Relaxed surfaces of NbB3 (C2/c)

Miller indices refer to the conventional cell with roughly a = 5.4 Å, b = 3.1 Å, c = 16.9 Å, beta = 93.4°. A slab's termination, or an adsorbate's site, needn't be the most stable one. Unless it was free, the lattice is the bulk crystal's, which may come from another functional.

A (11-3) slab (60 B and 20 Nb atoms), relaxed in r2SCAN with the first 32 atoms held:
80
Lattice="3.0847 0 0 0.6959 18.4108 0 0 0 28.0217" pbc="T T F"
B 0.354 2.126 11.812
B 2.477 13.305 12.116
B 1.286 7.821 12.205
Nb 2.826 9.695 12.341
Nb 0.995 15.239 12.262
B 2.535 17.113 12.397
B 1.343 11.629 12.486
B 2.77 4.398 12.79
B 0.999 17.476 13.212
Nb 1.844 0.938 13.346
B 2.834 12.006 13.324
B 0.36 2.873 13.494
B 1.229 4.738 13.545
Nb 2.83 6.673 13.693
B 2.536 14.016 13.715
B 1.286 8.546 13.827
B 1.903 3.213 14.248
B 2.835 8.908 14.641
B 0.942 14.393 14.552
Nb 2.544 16.327 14.698
Nb 1.29 10.782 14.777
B 0.999 18.201 14.833
B 2.892 12.716 14.922
B 1.235 5.485 15.226
B 1.852 0.152 15.648
Nb 0.308 2.025 15.782
B 1.298 13.093 15.76
B 1.909 3.96 15.929
B 2.778 5.825 15.981
Nb 1.294 7.76 16.128
B 1 15.103 16.151
B 2.835 9.633 16.263
Nb 0.952 13.067 7.587
B 2.504 14.819 7.551
B 0.967 15.313 8.103
B 2.85 2.143 8.298
B 0.309 0.531 8.547
Nb 2.506 17.07 8.543
B 1.319 2.669 8.696
Nb 2.899 4.437 8.928
B 2.431 11.822 8.865
B 1.322 6.272 8.969
B 1.89 0.966 9.27
B 2.869 6.779 9.481
B 0.855 12.153 9.672
Nb 2.519 14.13 9.858
Nb 1.32 8.499 9.972
B 2.892 10.466 10.005
B 0.972 15.989 9.961
B 1.265 3.324 10.425
B 1.319 10.861 10.844
B 2.525 16.372 10.775
Nb 0.979 18.26 10.906
B 1.876 1.734 11.039
B 2.815 3.707 11.143
Nb 1.32 5.589 11.287
B 0.964 12.926 11.291
B 2.843 7.439 11.377
B 0.361 4.281 16.655
B 2.493 15.497 16.986
B 1.314 10.018 17.085
Nb 2.864 11.862 17.175
Nb 0.994 17.487 17.203
B 1.386 13.77 17.353
B 1.838 0.884 17.454
B 2.787 6.634 17.755
B 0.303 1.338 18.08
Nb 1.816 3.175 18.133
B 2.92 14.17 18.139
B 0.307 4.952 18.386
B 1.283 7.056 18.478
Nb 2.873 8.941 18.499
B 2.459 16.214 18.641
B 1.862 5.466 18.77
B 1.337 10.684 18.972
B 0.908 16.492 19.3
B 2.888 11.196 19.485
Nb 1.366 13.001 19.499
B 3.116 14.952 19.856
B 1.581 15.326 20.222

A (20-3) slab (60 B and 20 Nb atoms), relaxed in r2SCAN with the first 32 atoms held:
80
Lattice="3.078 0 0 1.539 18.2191 0 0 0 28.1156" pbc="T T F"
B 2.944 3.096 11.907
B 1.672 8.563 11.906
B 3.263 15.837 11.943
Nb 1.405 1.226 12.091
Nb 1.673 13.903 12.138
B 1.406 6.566 12.324
B 3.212 12.033 12.323
B 4.432 17.51 12.286
B 1.673 11.69 13.14
B 2.945 17.157 13.139
B 2.893 6.213 13.177
Nb 3.212 9.82 13.325
Nb 1.405 4.279 13.372
B 1.724 7.886 13.52
B 2.944 2.408 13.556
B 3.211 15.161 13.557
B 1.405 2.066 14.374
B 3.211 7.533 14.373
B 1.724 14.807 14.41
Nb 2.944 0.195 14.558
Nb 3.212 12.873 14.605
B 2.945 5.536 14.791
B 1.673 11.003 14.79
B 2.893 16.48 14.753
B 1.354 5.183 15.644
B 3.212 10.66 15.607
B 1.406 16.127 15.606
Nb 2.944 3.249 15.839
Nb 1.673 8.79 15.792
B 1.405 1.378 16.023
B 3.263 6.856 15.987
B 1.672 14.13 16.024
B 1.109 8.704 7.81
B 2.654 8.34 8.182
B 2.892 4.597 8.643
Nb 1.328 6.398 8.587
B 1.779 9.877 8.721
B 1.36 4.096 9.153
B 3.398 17.283 9.151
B 3.308 9.605 9.384
B 1.827 16.759 9.446
Nb 2.906 2.388 9.699
B 1.319 0.531 9.775
Nb 3.253 14.953 9.789
B 2.86 7.592 9.918
B 1.693 13.147 9.868
B 2.841 0.022 10.506
B 3.227 12.703 10.495
B 1.314 7.209 10.718
Nb 1.694 10.916 10.794
Nb 2.911 5.307 10.944
B 1.391 3.467 11.089
B 3.264 8.934 11.057
B 1.71 16.16 11.138
B 1.697 6.5 16.826
B 2.926 1.026 16.853
B 3.274 13.751 16.93
Nb 2.923 17.406 16.993
Nb 1.674 11.818 17.08
B 4.369 15.492 17.202
B 1.368 4.454 17.296
B 3.227 9.947 17.25
B 2.854 15.146 17.989
B 2.873 4.078 18.15
B 1.688 9.581 18.066
Nb 1.361 2.12 18.237
Nb 3.234 7.726 18.226
B 1.809 5.758 18.458
B 3.31 13.012 18.689
B 2.9 0.42 18.766
B 3.313 5.442 19.277
B 2.896 18.148 19.284
B 1.749 12.511 19.415
Nb 4.412 16.334 19.358
Nb 3.238 10.661 19.465
B 2.778 14.54 19.688
B 1.698 8.937 19.977
B 1.208 14.006 19.986
Nb 1.714 6.704 20.526
B 3.239 8.458 20.522

A (115) slab (60 B and 20 Nb atoms), relaxed in r2SCAN:
80
Lattice="3.0847 0 0 0.6425 21.7739 0 0 0 24.6687" pbc="T T F"
B 1.244 10.572 7.443
B 2.776 14.749 7.414
Nb 2.786 12.32 7.783
B 1.236 14.129 7.761
B 1.215 18.942 7.824
B 2.804 9.951 7.913
Nb 1.186 16.51 7.855
B 2.748 18.272 8.172
B 0.844 20.573 8.258
B 1.768 2.999 8.422
B 0.235 7.132 8.709
Nb 1.778 0.566 8.772
B 0.224 2.369 8.794
Nb 0.181 4.762 8.824
B 2.348 19.925 8.842
B 1.762 6.541 9.04
B 2.786 8.69 9.21
B 1.251 12.969 9.442
B 2.826 17.205 9.612
Nb 1.272 10.505 9.768
Nb 2.781 14.78 9.822
B 1.207 8.108 9.929
B 2.801 12.371 10.114
B 1.249 16.584 10.241
B 2.398 18.79 10.343
B 0.229 1.254 10.429
B 1.822 5.468 10.562
Nb 0.884 20.586 10.744
Nb 1.75 3.055 10.825
B 0.818 18.188 10.997
B 1.775 0.666 11.113
B 0.253 4.884 11.168
B 1.247 6.981 11.395
B 2.809 11.22 11.5
B 1.312 15.474 11.626
Nb 2.828 8.808 11.815
Nb 1.253 13.039 11.862
B 2.761 6.392 12.042
B 1.271 10.643 12.176
B 2.82 14.876 12.281
B 0.867 17.069 12.388
B 2.416 21.302 12.493
B 0.283 3.779 12.627
Nb 2.434 18.906 12.807
Nb 0.217 1.363 12.854
B 2.375 16.471 13.043
B 0.878 20.725 13.169
B 1.797 3.19 13.273
B 2.792 5.287 13.501
B 1.27 9.504 13.556
B 2.869 13.756 13.672
Nb 1.294 7.116 13.844
Nb 2.803 11.359 13.924
B 1.222 4.703 14.106
B 2.816 8.917 14.239
B 1.289 13.155 14.326
B 2.438 15.361 14.428
B 0.886 19.573 14.555
B 1.838 2.063 14.74
Nb 0.906 17.165 14.847
Nb 2.415 21.439 14.901
B 0.862 14.74 15.057
B 2.436 18.975 15.227
B 0.259 1.48 15.459
B 1.282 3.63 15.628
Nb 2.864 5.409 15.845
B 1.339 12.02 15.826
B 2.82 7.802 15.875
Nb 1.267 9.605 15.897
B 2.81 3.039 15.959
B 1.277 7.171 16.247
B 2.843 11.372 16.411
B 0.939 13.673 16.496
B 0.241 0.219 16.756
B 2.472 13.003 16.845
Nb 2.501 15.435 16.813
B 2.452 17.816 16.908
Nb 0.902 19.625 16.886
B 2.443 21.373 17.226
B 0.912 17.196 17.254

A (11-2) slab (60 B and 20 Nb atoms), relaxed in r2SCAN:
80
Lattice="3.0847 0 0 -0.8531 17.494 0 0 0 29.4677" pbc="T T F"
Nb -0.559 11.842 7.57
B 0.974 13.574 7.799
B -0.568 13.984 8.401
B 0.947 10.43 8.62
Nb 0.965 15.635 9.1
B 2.857 1.623 9.36
B -0.545 17.482 9.352
B 2.454 10.61 9.505
B 1.324 2.083 9.842
B 1.289 9.183 9.754
Nb 0.975 12.54 9.99
B 1.889 0.315 10.122
Nb 2.897 3.799 10.301
B -0.568 14.366 10.364
B 1.295 5.612 10.567
B -0.27 9.183 10.557
B -0.245 5.996 11.229
B 2.513 11.188 11.247
B 0.978 14.636 11.219
B 1.266 2.502 11.65
Nb -0.577 16.479 11.598
Nb 1.266 7.772 11.701
B 1.863 0.817 11.954
B 0.94 11.435 12.111
B -0.213 9.736 12.232
B 2.827 2.8 12.423
Nb -0.553 13.339 12.56
B 0.348 1.111 12.75
Nb 1.318 4.649 12.786
B 0.982 15.149 12.941
B -0.249 6.47 13.079
B 1.281 9.981 13.113
B 0.998 11.929 13.797
B -0.56 15.411 13.797
B 1.296 6.736 13.947
Nb 0.961 17.229 14.149
B 2.786 3.283 14.164
Nb -0.265 8.568 14.329
B 0.33 1.614 14.512
B -0.589 12.192 14.677
B 1.325 10.464 14.791
B 1.259 3.548 14.956
Nb 1.001 14.088 15.138
B 1.888 1.879 15.304
Nb -0.225 5.427 15.318
B -0.56 15.92 15.521
B 1.296 7.245 15.671
B -0.262 10.727 15.671
B -0.545 12.675 16.355
B 0.985 16.186 16.388
B -0.246 7.508 16.527
Nb 0.271 0.514 16.682
B 1.241 4.052 16.718
Nb 1.289 9.317 16.908
B 1.847 2.362 17.045
B 0.949 12.92 17.235
B -0.204 11.221 17.356
B 2.811 4.345 17.513
B 0.323 2.66 17.818
Nb -0.53 14.884 17.767
Nb 1.313 6.177 17.87
B -0.242 8.02 18.249
B 1.307 11.468 18.221
B 0.981 16.66 18.239
B 1.006 13.473 18.911
B -0.559 17.045 18.901
B 1.304 8.291 19.103
Nb 1.776 1.363 19.166
B 2.785 4.847 19.345
Nb -0.239 10.117 19.478
B 0.265 3.079 19.626
B -0.553 13.473 19.714
B 1.366 12.046 19.963
B 1.817 3.539 20.108
B 1.281 5.174 20.116
Nb -0.229 7.021 20.368
B -0.211 12.227 20.848
B 1.304 8.672 21.067
B -0.238 9.083 21.669
Nb 1.295 10.814 21.898
